Relaxed point defects in TaNb2N3 (P-62m)

Each is one defect in a periodic cell, named by the atoms that it adds and removes. Nearby atoms may have rearranged, and its site needn't be the most stable one. Unless it was free, the lattice is the bulk crystal's, which may come from another functional.

Cu in place of one Ta atom (CuN36Nb24Ta11), relaxed in r2SCAN:
72
Lattice="-2.5533 4.4224 -8.6371 2.5533 -4.4224 -8.6371 -5.1066 -8.8448 0" pbc="T T T"
N -3.394 -5.881 -15.841
N -0.882 -1.534 -15.781
Ta -5.104 -8.842 -14.484
Ta -2.552 -4.426 -14.393
Nb -0.006 -2.952 -14.393
Nb -2.549 -1.484 -14.397
N -3.44 -8.843 -12.975
N -5.937 -7.399 -12.978
N -3.387 -5.872 -12.952
N -0.874 -4.421 -12.957
N -3.385 -2.973 -12.955
N -0.828 -1.438 -12.975
Nb -2.563 -10.312 -11.516
Ta -5.106 -8.837 -11.536
Nb -2.552 -7.369 -11.517
Nb -5.093 -5.889 -11.516
Ta -2.543 -4.421 -11.516
Nb -5.094 -2.953 -11.512
Nb 0.005 -2.933 -11.516
Nb -2.549 -1.471 -11.517
N -3.437 -11.729 -10.127
N -3.431 -8.835 -10.071
N -5.945 -7.385 -10.072
N -0.841 -7.395 -10.067
N -3.382 -5.876 -10.067
N -5.883 -4.422 -10.128
N -0.862 -4.42 -10.068
N -3.381 -2.965 -10.067
N -0.839 -1.443 -10.071
N -3.427 -0.006 -10.067
Nb -2.57 -10.343 -8.636
Ta -5.108 -8.835 -8.636
Nb -2.551 -7.37 -8.636
Nb -5.117 -5.866 -8.636
Nb 0.036 -5.898 -8.636
Cu -7.656 -4.42 -8.636
Ta -2.54 -4.421 -8.636
Nb -5.117 -2.976 -8.636
Nb 0.036 -2.942 -8.636
Nb -2.549 -1.472 -8.636
Ta -5.108 -0.006 -8.636
Nb -2.568 1.503 -8.636
N -3.431 -8.835 -7.2
N -5.945 -7.385 -7.199
N -0.841 -7.395 -7.205
N -3.382 -5.876 -7.205
N -0.862 -4.42 -7.204
N -3.381 -2.965 -7.205
N -0.839 -1.443 -7.2
N -3.427 -0.006 -7.205
N -3.437 -11.729 -7.144
N -5.883 -4.421 -7.144
Nb -2.563 -10.312 -5.755
Nb -2.552 -7.369 -5.755
Nb -5.093 -5.889 -5.756
Ta -2.543 -4.421 -5.756
Nb -5.094 -2.954 -5.76
Nb 0.005 -2.932 -5.756
Nb -2.548 -1.471 -5.755
Ta -5.106 -8.837 -5.735
N -3.44 -8.843 -4.296
N -5.937 -7.399 -4.293
N -3.387 -5.872 -4.32
N -0.874 -4.421 -4.315
N -3.385 -2.973 -4.318
N -0.828 -1.438 -4.296
Ta -2.553 -4.426 -2.879
Nb -0.006 -2.952 -2.879
Nb -2.549 -1.484 -2.875
Ta -5.103 -8.843 -2.787
N -0.882 -1.534 -1.49
N -3.394 -5.881 -1.431

Cu in place of one Nb atom (CuN36Nb23Ta12), relaxed in r2SCAN:
72
Lattice="-2.5533 4.4224 -8.6371 2.5533 -4.4224 -8.6371 -5.1066 -8.8448 0" pbc="T T T"
N -3.296 -5.876 -15.789
N -0.83 -1.456 -15.842
Ta -2.541 -4.427 -14.398
Nb -2.552 -1.477 -14.393
Ta -0.004 -0.004 -14.394
N -5.934 -7.383 -12.974
N -3.398 -5.87 -12.973
N -0.874 -4.422 -12.954
N -3.389 -2.972 -12.952
N -0.831 -1.449 -12.956
N -3.425 -8.849 -12.933
Ta -5.101 -8.831 -11.515
Nb -2.56 -7.365 -11.515
Nb -5.106 -5.889 -11.533
Ta -2.552 -4.421 -11.517
Nb 0.005 -2.955 -11.51
Nb -5.096 -2.943 -11.515
Nb -2.544 -1.472 -11.516
Nb -2.549 1.478 -11.518
Nb -2.55 -10.317 -11.434
N -3.471 -8.761 -10.119
N -0.839 -7.404 -10.067
N -3.389 -5.865 -10.071
N -5.988 -4.414 -10.07
N -0.882 -4.422 -10.068
N -3.383 -2.975 -10.068
N 1.671 -3.047 -10.119
N -0.82 -1.446 -10.066
N -3.424 0.009 -10.067
N -0.84 1.456 -10.07
Cu -2.552 -10.318 -8.636
Ta -5.073 -8.834 -8.636
Nb -2.565 -7.389 -8.636
Nb -5.108 -5.888 -8.635
Nb -0.001 -5.902 -8.636
Ta -2.551 -4.421 -8.636
Ta 2.537 -4.398 -8.636
Nb -5.114 -2.924 -8.636
Nb 0.029 -2.948 -8.636
Nb -2.541 -1.472 -8.636
Ta -5.113 -0.028 -8.636
Nb -2.549 1.477 -8.636
N -3.471 -8.761 -7.152
N -0.839 -7.404 -7.205
N -3.389 -5.865 -7.2
N -5.988 -4.414 -7.201
N -0.882 -4.422 -7.204
N -3.383 -2.975 -7.204
N 1.671 -3.047 -7.153
N -0.821 -1.446 -7.206
N -3.423 0.008 -7.205
N -0.84 1.456 -7.201
Nb -2.55 -10.317 -5.838
Ta -5.101 -8.831 -5.757
Nb -2.56 -7.364 -5.756
Ta -2.552 -4.421 -5.755
Nb 0.004 -2.956 -5.761
Nb -5.095 -2.943 -5.757
Nb -2.544 -1.472 -5.756
Nb -2.549 1.477 -5.754
Nb -5.106 -5.889 -5.738
N -3.425 -8.849 -4.338
N -5.934 -7.383 -4.297
N -3.398 -5.87 -4.298
N -0.874 -4.422 -4.318
N -3.389 -2.972 -4.319
N -0.832 -1.449 -4.316
Ta -2.541 -4.427 -2.874
Nb -2.553 -1.477 -2.879
Ta -0.004 -0.004 -2.878
N -3.297 -5.876 -1.482
N -0.83 -1.456 -1.43

Cu in place of one N atom (CuN35Nb24Ta12), relaxed in r2SCAN:
72
Lattice="-2.5533 4.4224 -8.6371 2.5533 -4.4224 -8.6371 -5.1066 -8.8448 0" pbc="T T T"
N -3.367 -5.805 -15.833
N -0.846 -1.442 -15.833
Nb -5.097 -5.895 -14.397
Ta -2.546 -4.379 -14.39
Ta -0.024 0 -14.356
Nb -2.531 -7.225 -14.333
N -3.39 -2.957 -12.955
N -3.436 -8.843 -12.916
N -3.405 -5.826 -12.925
N -0.878 -4.412 -12.947
N -0.845 -1.455 -12.946
N -0.843 1.452 -12.948
Nb -2.56 -10.315 -11.51
Nb -2.556 -7.366 -11.507
Nb -5.114 -5.893 -11.519
Nb -0.002 -5.893 -11.511
Ta -2.552 -4.412 -11.509
Nb -0.005 -2.953 -11.508
Nb -2.555 -1.471 -11.519
Ta 0.005 -0.007 -11.513
N -3.431 -8.851 -10.074
N -0.837 -7.38 -10.074
N -3.373 -5.871 -10.093
N -5.989 -4.421 -10.113
N -0.889 -4.42 -10.065
N -3.373 -2.962 -10.096
N 1.71 -2.971 -10.081
N -0.839 -1.462 -10.075
N -3.431 0.01 -10.083
N -0.854 1.409 -10.104
Nb -5.085 -6.038 -8.695
Ta 2.529 -4.423 -8.674
Nb -5.084 -2.802 -8.696
Nb -2.544 -10.317 -8.633
Ta 0.007 -8.801 -8.639
Nb -2.544 -7.377 -8.635
Nb -0.006 -5.888 -8.634
Ta -2.588 -4.419 -8.633
Nb -0.006 -2.954 -8.633
Nb -2.545 -1.462 -8.638
Ta 0.006 -0.04 -8.637
Nb -2.545 1.474 -8.636
N -3.419 -8.861 -7.196
N -0.834 -7.374 -7.196
N -3.388 -5.915 -7.196
Cu -5.753 -4.419 -7.196
N -0.901 -4.42 -7.196
N 1.709 -2.979 -7.196
N -3.388 -2.923 -7.196
N -0.834 -1.467 -7.196
N -3.419 0.019 -7.196
N -0.815 1.386 -7.196
Nb -2.545 -7.377 -5.758
Nb -0.006 -5.888 -5.759
Ta -2.588 -4.419 -5.759
Nb -0.006 -2.954 -5.76
Nb -2.545 -1.462 -5.755
Ta 0.006 -0.04 -5.755
Nb -2.545 1.474 -5.757
Nb -5.085 -6.038 -5.697
N -3.431 -8.851 -4.318
N -3.373 -5.871 -4.299
N -0.889 -4.42 -4.328
N -3.373 -2.962 -4.297
N -0.839 -1.462 -4.318
N -0.854 1.409 -4.288
Nb -2.556 -7.366 -2.886
Ta -2.552 -4.412 -2.884
Nb -0.005 -2.953 -2.885
Ta 0.005 -0.007 -2.88
N -3.405 -5.826 -1.467
N -0.844 -1.455 -1.447
